Relaxed surfaces of FeSn (P6/mmm)

Miller indices refer to the conventional cell with roughly a = 5.3 Å, c = 4.5 Å. A slab's termination, or an adsorbate's site, needn't be the most stable one. Unless it was free, the lattice is the bulk crystal's, which may come from another functional.

A (0001) slab (6 Fe and 6 Sn atoms, net moment 12.9 μB), relaxed in RPBE with the first 6 atoms held:
12
Lattice="5.358 0 0 -2.679 4.6402 0 0 0 21.0744" pbc="T T F"
Sn 0 0 5.468
Fe 2.679 0 5.936
Fe -1.34 2.32 5.936
Fe 1.34 2.32 5.936
Sn 2.679 1.547 8.155
Sn 0 3.093 8.155
Fe 2.679 0 10.435
Fe -1.34 2.32 10.435
Fe 1.34 2.32 10.435
Sn 0 0 10.479
Sn 2.679 1.547 12.766
Sn 0 3.093 12.766

A (0001) slab with CO added as an adsorbate (1 C, 6 Fe, 1 O and 6 Sn atoms, net moment 12.2 μB), relaxed in RPBE with the first 6 atoms held:
14
Lattice="5.358 0 0 -2.679 4.6402 0 0 0 21.0744" pbc="T T F"
Sn 2.679 1.547 5.828
Sn 0 3.093 5.828
Sn 0 0 8.155
Fe 2.679 0 8.155
Fe -1.34 2.32 8.155
Fe 1.34 2.32 8.155
Sn 2.684 1.549 10.434
Sn -0.005 3.09 10.434
Fe -1.339 2.319 12.712
Fe 1.34 2.319 12.688
Fe 0.001 4.64 12.688
Sn -2.678 4.639 12.86
C -1.339 2.319 14.485
O -1.339 2.319 15.654

A (0001) slab (6 Fe and 6 Sn atoms, net moment 13 μB), relaxed in RPBE with the first 6 atoms held:
12
Lattice="5.358 0 0 -2.679 4.6402 0 0 0 21.0744" pbc="T T F"
Sn 2.679 1.547 5.828
Sn 0 3.093 5.828
Sn 0 0 8.155
Fe 2.679 0 8.155
Fe -1.34 2.32 8.155
Fe 1.34 2.32 8.155
Sn 2.679 1.547 10.445
Sn 0 3.093 10.445
Fe 2.679 0 12.669
Fe -1.339 2.32 12.669
Fe 1.34 2.32 12.669
Sn 0 0 13.146
